Relaxed structures from a DFT study of Hg on Si's site in SiGe (F-43m)

They can include metastable forms and reference structures, such as a clean host or a free molecule. Learned potentials proposed many of the starting structures, and made any amorphous part.

A periodic cell (Ge128HgSi127, net moment 2 μB), relaxed in HSE06:
256
Lattice="-11.1025 11.1025 11.1025 11.1025 -11.1025 11.1025 11.1025 11.1025 -11.1025" pbc="T T T"
Si 9.714 9.713 -9.714
Ge 8.33 8.324 -8.326
Ge 8.326 13.877 -8.327
Si 6.941 9.714 -6.94
Si 12.489 9.713 -6.939
Si 6.938 15.265 -6.94
Ge 5.553 8.325 -5.553
Ge 8.331 11.101 -5.556
Ge 5.551 13.878 -5.551
Ge 13.884 5.593 -5.509
Ge 11.103 8.325 -5.55
Si 15.274 4.172 -4.154
Si 6.94 6.938 -4.164
Si 9.714 9.715 -4.164
Si 6.947 12.493 -4.171
Si 4.162 15.265 -4.163
Si 12.491 6.966 -4.136
Ge 2.775 2.774 -2.776
Ge 8.329 2.777 -2.777
Ge 13.881 2.779 -2.775
Ge 5.553 5.549 -2.777
Ge 11.103 5.553 -2.776
Ge 8.327 8.326 -2.776
Ge 5.562 11.102 -2.787
Ge 8.323 13.879 -2.772
Ge 5.548 16.652 -2.772
Ge 2.776 19.426 -2.772
Si 4.16 1.388 -1.385
Si 9.714 1.388 -1.388
Si 15.266 1.387 -1.389
Si 1.389 4.162 -1.388
Si 6.94 4.163 -1.388
Si 12.489 4.164 -1.389
Si 4.162 6.938 -1.389
Si 9.714 6.939 -1.387
Si 6.939 9.717 -1.386
Si 4.17 12.493 -1.395
Si 6.931 15.262 -1.381
Si 4.159 18.034 -1.381
Ge 2.824 10.985 -0.119
Ge 2.774 -0.002 0.001
Ge 8.327 0.001 -0.001
Ge 13.877 0.001 -0.002
Ge 19.43 -0.001 0.001
Ge 0.005 2.776 0.006
Ge 5.551 2.775 -0.001
Ge 11.103 2.775 -0.002
Ge 16.652 2.773 0
Ge 2.776 5.549 -0.001
Ge 8.331 5.547 -0.001
Ge 13.875 5.551 0
Ge 5.561 8.317 -0.001
Ge 11.101 8.328 0.001
Ge 8.326 11.105 0.002
Ge 5.539 13.883 0.019
Ge 2.779 16.643 0.019
Ge 0.002 19.429 0.002
Si 4.163 -1.389 1.387
Si 9.725 -1.377 1.386
Si 15.263 -1.385 1.388
Si 1.389 1.387 1.389
Si 6.938 1.388 1.387
Si 12.491 1.389 1.387
Si 18.041 1.387 1.388
Si -1.388 4.162 1.39
Si 4.164 4.163 1.388
Si 9.717 4.161 1.388
Si 15.258 4.156 1.386
Si 1.386 6.935 1.386
Si 6.946 6.932 1.391
Si 12.489 6.939 1.388
Si 4.169 9.71 1.391
Si 9.713 9.715 1.388
Hg 1.439 12.543 1.435
Si 6.939 12.493 1.391
Si 4.203 15.306 1.428
Si 1.39 18.042 1.39
Ge 2.778 -2.776 2.779
Ge 8.344 -2.758 2.775
Ge 13.878 -2.776 2.774
Ge 0.001 -0.002 2.775
Ge 5.549 0 2.773
Ge 11.107 0.006 2.776
Ge 16.654 -0.001 2.775
Ge 2.772 2.776 2.773
Ge 8.326 2.776 2.774
Ge 13.875 2.773 2.776
Ge -0.001 5.549 2.777
Ge 16.639 5.537 2.777
Ge 5.55 5.552 2.775
Ge 11.101 5.552 2.775
Ge 2.772 8.325 2.772
Ge 8.323 8.331 2.777
Ge 13.876 8.327 2.776
Ge -0.118 10.986 2.831
Ge 5.54 11.122 2.781
Ge 0.018 16.643 2.781
Ge 2.877 13.98 2.884
Si 4.171 -4.155 4.172
Si 9.717 -4.162 4.16
Si 6.94 -1.385 4.16
Si 12.491 -1.388 4.162
Si -1.386 1.388 4.161
Si 4.154 1.386 4.155
Si 9.714 1.389 4.162
Si 15.267 1.387 4.163
Si 1.387 4.163 4.165
Si 6.937 4.163 4.162
Si 12.489 4.165 4.163
Si -1.389 6.938 4.163
Si 4.162 6.94 4.163
Si 9.713 6.941 4.162
Si 15.264 6.938 4.163
Si -4.165 9.714 4.163
Si 1.392 9.709 4.172
Si 6.932 9.721 4.16
Si -1.395 12.495 4.172
Si 4.206 12.529 4.208
Si 9.713 12.49 4.164
Si -4.163 15.265 4.163
Si 1.426 15.309 4.208
Si -1.382 18.035 4.16
Ge 11.103 -2.778 5.545
Ge 8.323 0.001 5.545
Ge 13.879 -0.001 5.549
Ge 5.536 2.777 5.536
Ge 11.101 2.777 5.549
Ge 8.325 5.553 5.549
Ge 5.549 8.331 5.55
Ge 11.101 8.332 5.547
Ge 2.781 11.121 5.543
Ge 0.018 13.884 5.543
Ge -2.772 16.652 5.55
Ge 8.334 -5.548 5.555
Ge 5.554 -2.768 5.555
Ge 2.772 0 5.551
Ge -0.002 2.775 5.553
Ge -2.778 5.55 5.553
Ge 2.775 5.552 5.551
Ge 13.877 5.551 5.551
Ge -5.554 8.326 5.553
Ge -0.001 8.317 5.563
Ge -2.787 11.102 5.563
Ge 8.325 11.103 5.553
Ge -5.552 13.878 5.551
Ge 5.592 13.884 5.594
Si 9.717 -6.942 6.941
Si 6.939 -4.163 6.94
Si 12.486 -4.187 6.915
Si 4.16 -1.385 6.941
Si 9.709 -1.392 6.929
Si 15.265 -1.389 6.937
Si 1.386 1.388 6.939
Si 6.915 1.385 6.915
Si 12.488 1.386 6.934
Si -1.39 4.163 6.941
Si 4.161 4.163 6.938
Si 9.713 4.163 6.937
Si -4.165 6.938 6.941
Si 1.39 6.931 6.948
Si 6.938 6.941 6.938
Si 12.492 6.947 6.931
Si -6.941 9.714 6.941
Si -1.387 9.716 6.941
Si 4.16 9.721 6.934
Si 9.714 9.715 6.938
Si -4.172 12.493 6.948
Si 1.39 12.493 6.941
Si -6.94 15.265 6.938
Si -1.382 15.263 6.934
Si 6.966 12.492 6.967
Ge 8.345 -8.327 8.346
Ge 11.103 -5.557 8.324
Ge 5.554 -5.547 8.336
Ge 2.775 -2.757 8.346
Ge 8.326 -2.776 8.326
Ge 13.878 -2.811 8.291
Ge -0.002 0.001 8.328
Ge 5.545 0.002 8.324
Ge 11.096 -0.006 8.311
Ge 2.774 2.776 8.327
Ge 8.291 2.776 8.291
Ge 13.874 2.772 8.325
Ge -0.002 5.547 8.332
Ge 5.549 5.553 8.326
Ge 11.101 5.562 8.316
Ge -2.777 8.326 8.328
Ge 2.776 8.33 8.325
Ge 8.326 8.328 8.327
Ge -5.556 11.101 8.332
Ge 0.001 11.105 8.327
Ge 5.552 11.103 8.326
Si 9.725 -9.717 9.726
Si 6.94 -6.942 9.718
Si 4.16 -4.162 9.718
Si 9.71 -4.172 9.71
Si 1.385 -1.377 9.726
Si 6.929 -1.392 9.71
Si 12.476 -1.436 9.666
Si -1.39 1.388 9.715
Si 4.161 1.389 9.715
Si 9.666 1.374 9.666
Si 1.388 4.161 9.718
Si 6.937 4.163 9.713
Si 12.492 4.17 9.708
Si -1.388 6.938 9.715
Si 4.162 6.941 9.714
Si 9.716 6.94 9.716
Si -9.715 9.713 9.715
Si -4.165 9.715 9.715
Si 1.387 9.714 9.714
Si 6.938 9.715 9.715
Ge 10.984 2.825 10.983
Ge 8.324 -5.557 11.104
Ge 5.545 -2.778 11.104
Ge 11.097 -2.79 11.097
Ge 2.775 0.006 11.109
Ge 8.312 -0.005 11.097
Ge -0.003 2.775 11.104
Ge 5.549 2.777 11.102
Ge -2.778 5.552 11.104
Ge 2.775 5.552 11.102
Ge 8.317 5.561 11.102
Ge -5.551 8.325 11.104
Ge 0 8.327 11.102
Ge 5.547 8.331 11.102
Si 6.916 -4.186 12.487
Si 4.161 -1.387 12.492
Si 9.669 -1.433 12.476
Si 1.386 1.389 12.492
Si 6.934 1.386 12.489
Si -1.39 4.164 12.49
Si 4.162 4.164 12.49
Si 9.709 4.17 12.493
Si 1.387 6.939 12.49
Si 6.931 6.947 12.493
Si -4.138 6.965 12.492
Ge 8.293 -2.809 13.879
Ge -0.003 0.001 13.878
Ge 5.548 -0.001 13.88
Ge -2.777 2.779 13.882
Ge 2.776 2.772 13.875
Ge 8.324 2.772 13.875
Ge -5.513 5.591 13.884
Ge -0.001 5.55 13.876
Ge 5.551 5.551 13.878
Si 1.388 -1.385 15.264
Si 4.162 1.387 15.267
Si -4.156 4.172 15.275
Si 1.385 4.155 15.258
Si 4.162 6.938 15.265
Ge 2.776 5.536 16.639
Ge 2.775 -0.001 16.655
Ge -0.001 2.773 16.653
Si 1.387 1.387 18.042
Ge 0 -0.001 19.43

A periodic cell (Ge128HgSi127, charge -1, net moment 1 μB), relaxed in HSE06:
256
Lattice="-11.1025 11.1025 11.1025 11.1025 -11.1025 11.1025 11.1025 11.1025 -11.1025" pbc="T T T"
Ge 8.328 8.327 -8.327
Si 9.717 6.938 -6.94
Si 6.941 9.715 -6.942
Ge 8.345 11.103 -5.57
Ge 5.553 13.876 -5.552
Ge 13.875 5.589 -5.512
Ge 11.104 8.328 -5.548
Si 15.269 4.169 -4.161
Si 6.941 6.937 -4.165
Si 4.169 9.708 -4.166
Si 9.716 9.716 -4.166
Si 6.966 12.488 -4.19
Si 4.162 15.263 -4.162
Si 12.492 6.966 -4.136
Ge 2.772 2.777 -2.774
Ge 8.326 2.776 -2.777
Ge 5.552 5.548 -2.777
Ge 11.102 5.551 -2.777
Ge 8.33 8.325 -2.777
Ge 5.59 11.105 -2.814
Ge 2.788 13.865 -2.773
Ge 8.325 13.878 -2.775
Ge 5.549 16.651 -2.773
Si 4.151 1.39 -1.376
Si 1.388 4.167 -1.387
Si 6.941 4.162 -1.389
Si 12.49 4.163 -1.391
Si 4.167 6.937 -1.393
Si 9.716 6.936 -1.389
Si 6.94 9.711 -1.393
Si 4.204 12.461 -1.427
Si 9.711 12.49 -1.387
Si 1.405 15.276 -1.397
Si 6.931 15.259 -1.381
Si 4.162 18.041 -1.385
Ge 2.829 11.049 -0.124
Ge 2.769 -0.001 0.006
Ge 8.327 0.003 -0.001
Ge 19.428 0 -0.002
Ge 0.002 2.779 0.003
Ge 5.549 2.778 0.001
Ge 11.105 2.773 -0.003
Ge 16.652 2.775 -0.002
Ge 8.334 5.543 0
Ge 2.775 5.557 0
Ge 13.875 5.55 -0.001
Ge 0.003 8.342 0.004
Ge 5.564 8.313 0.002
Ge 11.1 8.328 0.001
Ge 8.321 11.102 0
Ge 5.535 13.875 0.004
Ge 2.788 16.652 0.014
Ge 0.001 19.428 0.002
Si 4.162 9.715 1.346
Si 4.162 -1.389 1.389
Si 9.725 -1.376 1.386
Si 15.261 -1.384 1.388
Si 1.388 1.389 1.389
Si 6.938 1.389 1.388
Si 12.491 1.387 1.387
Si 18.041 1.388 1.387
Si -1.388 4.167 1.389
Si 4.163 4.168 1.388
Si 9.719 4.158 1.387
Si 15.254 4.152 1.386
Si 1.385 6.946 1.386
Si 6.95 6.928 1.384
Si 12.488 6.939 1.388
Si 9.71 9.715 1.388
Hg 1.436 12.441 1.437
Si 6.932 12.492 1.386
Si -1.398 15.276 1.406
Si 4.204 15.305 1.418
Si 1.389 18.04 1.39
Ge 2.778 -2.777 2.779
Ge 8.345 -2.757 2.775
Ge 13.877 -2.776 2.775
Ge 0.005 -0.001 2.77
Ge 5.551 0.001 2.775
Ge 11.107 0.006 2.777
Ge 16.653 0.001 2.775
Ge -2.775 2.777 2.773
Ge 2.774 2.78 2.775
Ge 8.325 2.778 2.776
Ge 13.872 2.77 2.777
Ge 16.634 5.533 2.775
Ge -0.001 5.557 2.776
Ge 5.547 5.559 2.776
Ge 11.1 5.552 2.776
Ge 8.318 8.331 2.776
Ge 2.761 8.356 2.762
Ge -0.125 11.049 2.83
Ge 5.521 11.116 2.762
Ge 11.098 11.104 2.775
Ge -2.775 13.865 2.789
Ge 8.321 13.878 2.776
Ge 2.829 14.002 2.83
Ge 0.013 16.652 2.789
Si 4.169 -4.161 4.17
Si 9.716 -4.161 4.163
Si 1.388 -1.389 4.163
Si 6.941 -1.384 4.164
Si 12.491 -1.387 4.165
Si -1.377 1.39 4.152
Si 4.159 1.388 4.16
Si 9.714 1.39 4.164
Si 15.265 1.387 4.165
Si 1.387 4.168 4.164
Si 6.935 4.167 4.163
Si 12.487 4.164 4.164
Si 18.038 4.161 4.163
Si -1.394 6.937 4.168
Si 9.71 6.942 4.163
Si 15.262 6.936 4.164
Si 4.15 6.957 4.151
Si -4.167 9.708 4.17
Si 1.345 9.715 4.163
Si 6.92 9.727 4.151
Si -1.428 12.461 4.205
Si 4.162 12.532 4.163
Si 9.71 12.491 4.164
Si -4.164 15.263 4.163
Si 1.417 15.305 4.205
Ge 16.655 -2.778 5.546
Ge 5.544 2.778 5.545
Ge 2.775 5.559 5.548
Ge 5.544 8.333 5.545
Ge 11.1 8.333 5.546
Ge 2.761 11.116 5.522
Ge 8.318 11.102 5.548
Ge 0.003 13.875 5.536
Ge 8.33 -5.55 5.553
Ge 5.553 -2.771 5.554
Ge 11.104 -2.778 5.55
Ge 2.774 0.001 5.552
Ge 8.328 0 5.551
Ge 13.881 -0.003 5.553
Ge 0 2.778 5.55
Ge 11.103 2.774 5.553
Ge -2.778 5.548 5.553
Ge 13.877 5.55 5.551
Ge 8.326 5.552 5.553
Ge 0.001 8.313 5.565
Ge -2.815 11.105 5.591
Ge -5.553 13.877 5.554
Ge 5.565 13.876 5.566
Ge -2.774 16.651 5.55
Si 9.716 -6.938 6.942
Si 6.941 -4.161 6.942
Si 12.492 -4.19 6.912
Si 4.163 -1.384 6.942
Si 9.717 -1.387 6.94
Si 1.387 1.389 6.939
Si 6.928 1.386 6.929
Si 12.492 1.386 6.941
Si -1.39 4.162 6.942
Si 4.162 4.167 6.936
Si 9.716 4.161 6.943
Si -4.167 6.937 6.942
Si 6.935 6.943 6.936
Si 12.491 6.949 6.93
Si -6.943 9.715 6.942
Si -1.394 9.711 6.941
Si 4.15 9.727 6.921
Si 9.71 9.716 6.936
Si 1.385 12.492 6.933
Si -1.382 15.259 6.932
Si 1.383 6.928 6.951
Si -4.191 12.488 6.967
Si 6.95 12.494 6.951
Ge 8.334 -8.327 8.335
Ge 5.552 -5.55 8.331
Ge 11.102 -5.549 8.327
Ge 2.774 -2.757 8.346
Ge 8.329 -2.774 8.33
Ge 13.875 -2.814 8.289
Ge -0.002 0.003 8.328
Ge 5.55 0 8.329
Ge 11.115 -0.013 8.329
Ge 2.775 2.778 8.326
Ge 8.316 2.769 8.317
Ge -0.001 5.543 8.335
Ge 5.552 5.552 8.327
Ge 11.109 5.561 8.317
Ge -8.328 8.327 8.329
Ge -2.778 8.325 8.331
Ge 2.775 8.331 8.319
Ge 8.326 8.325 8.327
Ge -5.571 11.103 8.346
Ge -0.001 11.102 8.322
Ge 5.547 11.102 8.319
Ge 11.1 11.102 8.326
Ge 2.775 13.878 8.322
Si 9.72 -9.714 9.721
Si 6.941 -6.938 9.717
Si 4.162 -4.161 9.717
Si 9.721 -4.156 9.722
Si 1.385 -1.376 9.726
Si 6.939 -1.387 9.718
Si 12.519 -1.429 9.676
Si 4.163 1.39 9.715
Si 9.704 1.37 9.705
Si 1.386 4.158 9.72
Si 6.942 4.161 9.717
Si -1.39 6.936 9.717
Si 4.162 6.942 9.711
Si 9.717 6.935 9.718
Si -4.167 9.716 9.717
Si 1.387 9.715 9.711
Si 6.935 9.716 9.711
Si 12.487 9.714 9.715
Si -1.388 12.49 9.712
Si 4.163 12.491 9.711
Ge 11.013 2.864 11.014
Ge 8.326 -5.549 11.103
Ge 5.549 -2.778 11.105
Ge 2.776 0.006 11.108
Ge 8.328 -0.013 11.116
Ge -0.004 2.773 11.106
Ge 5.552 2.774 11.104
Ge -2.778 5.551 11.103
Ge 2.775 5.552 11.101
Ge 8.316 5.561 11.11
Ge -5.549 8.328 11.105
Ge 0 8.328 11.101
Ge 5.545 8.333 11.101
Ge 2.774 11.104 11.099
Si 6.911 -4.19 12.493
Si 4.164 -1.387 12.492
Si 9.675 -1.429 12.52
Si 1.385 1.387 12.492
Si 6.94 1.386 12.493
Si -1.392 4.163 12.491
Si 4.163 4.164 12.488
Si 1.387 6.939 12.489
Si 6.929 6.949 12.492
Si -4.137 6.966 12.493
Si 9.714 9.714 12.488
Ge 2.774 -2.776 13.878
Ge 8.288 -2.814 13.876
Ge 5.552 -0.003 13.882
Ge 2.776 2.77 13.873
Ge 5.55 5.55 13.878
Ge -5.513 5.589 13.876
Ge -0.002 5.55 13.876
Si 1.387 -1.384 15.263
Si 4.164 1.387 15.266
Si -4.162 4.169 15.27
Si 1.385 4.152 15.255
Si 4.163 6.936 15.263
Ge 2.774 5.533 16.635
Ge 5.545 -2.778 16.657
Ge 2.774 0.001 16.654
Ge -0.003 2.775 16.653
Si 1.386 1.388 18.042
Si 4.162 4.161 18.039

A periodic cell (Ge128HgSi127, charge -2), relaxed in HSE06:
256
Lattice="-11.1025 11.1025 11.1025 11.1025 -11.1025 11.1025 11.1025 11.1025 -11.1025" pbc="T T T"
Si 6.943 9.712 -6.942
Si 12.492 9.71 -6.94
Ge 5.552 8.326 -5.553
Ge 11.102 8.322 -5.552
Ge 8.342 11.103 -5.567
Ge 13.869 5.578 -5.524
Ge 5.549 13.878 -5.546
Si 15.27 4.168 -4.165
Si 6.943 6.935 -4.168
Si 4.168 9.71 -4.161
Si 9.717 9.712 -4.168
Si 6.96 12.485 -4.185
Si 4.152 15.256 -4.151
Si 12.495 6.961 -4.141
Ge 2.774 2.777 -2.775
Ge 5.552 5.549 -2.776
Ge 11.102 5.55 -2.78
Ge 8.328 8.326 -2.776
Ge 5.578 11.111 -2.802
Ge 2.769 13.872 -2.751
Ge 8.322 13.878 -2.774
Ge 5.546 16.649 -2.77
Ge 2.775 19.425 -2.774
Si 4.153 1.388 -1.377
Si 1.389 4.168 -1.387
Si 6.943 4.16 -1.39
Si 12.492 4.163 -1.392
Si 4.168 6.941 -1.392
Si 9.717 6.934 -1.39
Si 1.425 9.696 -1.406
Si 6.937 9.71 -1.392
Si 4.182 12.453 -1.406
Si 9.709 12.488 -1.387
Si 6.926 15.255 -1.377
Si 4.152 18.029 -1.377
Si 1.385 20.813 -1.387
Ge 2.838 11.04 -0.063
Ge 2.77 -0.003 0.005
Ge 8.327 0.001 -0.001
Ge 13.873 0.005 -0.003
Ge 19.429 -0.002 0.001
Ge 0.004 2.779 0.005
Ge 5.55 2.777 0.001
Ge 11.107 2.771 -0.003
Ge 16.653 2.775 -0.001
Ge 8.342 5.535 0.001
Ge 2.775 5.559 0
Ge 13.877 5.551 -0.001
Ge 5.578 8.3 0.009
Ge 11.1 8.327 0.001
Ge 0.005 8.351 0.006
Ge 8.318 11.102 0
Ge 5.526 13.872 0.006
Ge 2.769 16.63 0.006
Ge -0.001 19.422 0
Si 9.724 -1.378 1.388
Si 15.255 -1.378 1.388
Si 1.387 1.388 1.388
Si 6.939 1.388 1.388
Si 12.49 1.388 1.388
Si 18.041 1.388 1.388
Si -1.388 4.168 1.39
Si 4.162 4.168 1.386
Si 9.724 4.153 1.388
Si 15.255 4.153 1.388
Si 6.96 6.917 1.383
Si 12.49 6.939 1.388
Si 1.387 6.95 1.388
Si -1.407 9.696 1.426
Si 4.181 9.696 1.35
Si 9.709 9.716 1.386
Hg 1.388 12.49 1.389
Si 6.927 12.49 1.388
Si 4.182 15.285 1.426
Si 1.387 18.03 1.388
Si -1.388 20.813 1.386
Ge 8.342 -2.76 2.775
Ge 13.877 -2.775 2.778
Ge 0.004 -0.003 2.771
Ge 5.55 -0.002 2.775
Ge 11.107 0.005 2.779
Ge 16.653 0.001 2.778
Ge -2.776 2.777 2.775
Ge 2.77 2.779 2.771
Ge 8.327 2.775 2.778
Ge 13.873 2.771 2.779
Ge 16.637 5.535 2.775
Ge -0.001 5.559 2.776
Ge 5.549 5.556 2.776
Ge 11.103 5.551 2.778
Ge 8.322 8.328 2.776
Ge 2.769 8.351 2.77
Ge -0.064 11.04 2.839
Ge 5.526 11.109 2.77
Ge -2.752 13.872 2.77
Ge 2.838 13.941 2.839
Ge 8.318 13.878 2.776
Ge 0.006 16.63 2.77
Ge -2.775 19.425 2.776
Ge 2.775 19.422 2.776
Si 4.168 -4.166 4.169
Si 9.717 -4.159 4.166
Si 6.943 -1.385 4.166
Si 12.492 -1.387 4.168
Si -1.378 1.388 4.153
Si 4.152 1.388 4.153
Si 9.715 1.39 4.168
Si 15.265 1.386 4.168
Si 1.385 4.168 4.163
Si 6.934 4.166 4.161
Si 12.488 4.163 4.168
Si 18.036 4.16 4.166
Si -1.393 6.941 4.169
Si 9.712 6.944 4.161
Si 15.262 6.934 4.166
Si 4.152 6.952 4.153
Si -4.162 9.71 4.169
Si 1.349 9.696 4.182
Si 6.926 9.725 4.153
Si -1.407 12.452 4.182
Si 4.181 12.528 4.182
Si 9.709 12.492 4.163
Si -4.151 15.256 4.153
Si 1.425 15.285 4.183
Si -1.378 18.029 4.153
Ge 5.535 2.775 5.536
Ge 8.325 5.552 5.55
Ge 5.546 8.332 5.547
Ge 11.102 8.343 5.536
Ge 2.769 11.109 5.527
Ge 0.005 13.872 5.527
Ge -2.771 16.649 5.547
Ge 8.328 -5.55 5.553
Ge 5.552 -2.774 5.553
Ge 11.102 -2.774 5.556
Ge 2.774 -0.002 5.551
Ge 8.328 0 5.556
Ge 13.878 0 5.559
Ge 0 2.777 5.551
Ge 11.102 2.776 5.559
Ge -2.777 5.549 5.553
Ge 13.877 5.55 5.556
Ge 2.775 5.556 5.55
Ge -5.554 8.326 5.553
Ge 0.008 8.3 5.579
Ge -2.803 11.111 5.579
Ge 8.322 11.103 5.55
Ge -5.547 13.878 5.55
Ge 5.578 13.87 5.579
Si 9.717 -6.937 6.944
Si 6.943 -4.159 6.944
Si 12.495 -4.185 6.917
Si 4.165 -1.385 6.944
Si 1.387 1.388 6.939
Si 6.917 1.393 6.918
Si -1.391 4.16 6.944
Si 4.16 4.166 6.935
Si 9.709 4.168 6.941
Si -4.168 6.935 6.944
Si 6.934 6.944 6.935
Si 12.485 6.961 6.918
Si -6.943 9.712 6.944
Si -1.393 9.71 6.937
Si 4.152 9.725 6.927
Si 9.712 9.718 6.935
Si 1.387 12.49 6.928
Si -1.378 15.255 6.927
Si 9.724 -1.377 6.952
Si 12.49 1.388 6.95
Si 1.382 6.917 6.961
Si -4.186 12.485 6.961
Si 6.96 12.495 6.961
Ge 8.342 -8.327 8.343
Ge 5.552 -5.55 8.329
Ge 11.102 -5.547 8.329
Ge 2.775 -2.76 8.343
Ge 8.331 -2.771 8.332
Ge 13.869 -2.803 8.3
Ge -0.002 0.001 8.328
Ge 5.555 0 8.329
Ge 2.777 2.775 8.328
Ge 8.299 2.767 8.3
Ge 0 5.535 8.343
Ge 5.549 5.552 8.326
Ge 11.11 5.578 8.3
Ge -2.777 8.326 8.329
Ge 2.775 8.328 8.323
Ge 8.325 8.329 8.326
Ge -5.568 11.103 8.343
Ge -0.001 11.102 8.319
Ge 5.549 11.103 8.323
Ge -2.775 13.878 8.323
Ge 2.775 13.878 8.319
Ge 11.108 0.006 8.351
Si 9.724 -9.715 9.725
Si 6.943 -6.937 9.718
Si 4.165 -4.159 9.718
Si 9.725 -4.151 9.725
Si 1.387 -1.378 9.725
Si 6.951 -1.377 9.725
Si 4.168 1.39 9.716
Si 9.696 1.426 9.696
Si 1.387 4.153 9.725
Si 6.941 4.168 9.71
Si 12.452 4.182 9.696
Si -1.391 6.934 9.718
Si 4.16 6.944 9.712
Si 9.709 6.937 9.71
Si -4.169 9.712 9.718
Si 1.385 9.715 9.71
Si 6.934 9.718 9.713
Si -1.388 12.488 9.71
Si 4.162 12.492 9.71
Ge 11.04 2.838 11.04
Ge 8.328 -5.547 11.103
Ge 5.555 -2.774 11.103
Ge 2.778 0.005 11.108
Ge 8.35 0.006 11.109
Ge -0.004 2.771 11.108
Ge 5.559 2.776 11.103
Ge -2.781 5.55 11.103
Ge 2.777 5.551 11.104
Ge 8.299 5.578 11.111
Ge -5.553 8.322 11.103
Ge 0 8.327 11.101
Ge 5.535 8.343 11.103
Si 6.917 -4.185 12.496
Si 4.167 -1.387 12.493
Si 1.387 1.388 12.491
Si 6.95 1.388 12.491
Si -1.393 4.163 12.493
Si 4.168 4.163 12.489
Si 9.696 4.182 12.453
Si 1.387 6.939 12.491
Si -4.142 6.961 12.496
Si 6.917 6.961 12.486
Si -6.941 9.71 12.493
Ge 2.777 -2.775 13.878
Ge 8.299 -2.803 13.87
Ge -0.004 0.005 13.874
Ge 5.559 0 13.879
Ge 2.778 2.771 13.874
Ge 5.555 5.55 13.878
Ge -5.525 5.578 13.87
Ge -0.002 5.551 13.878
Si 1.387 -1.377 15.256
Si 4.168 1.386 15.265
Si -4.166 4.168 15.271
Si 1.387 4.153 15.256
Si 4.165 6.934 15.263
Ge 2.775 5.535 16.638
Ge 2.777 0.001 16.654
Ge -0.002 2.775 16.654
Si 1.387 1.388 18.042
Si 4.165 4.16 18.037
Ge 0 -0.002 19.43
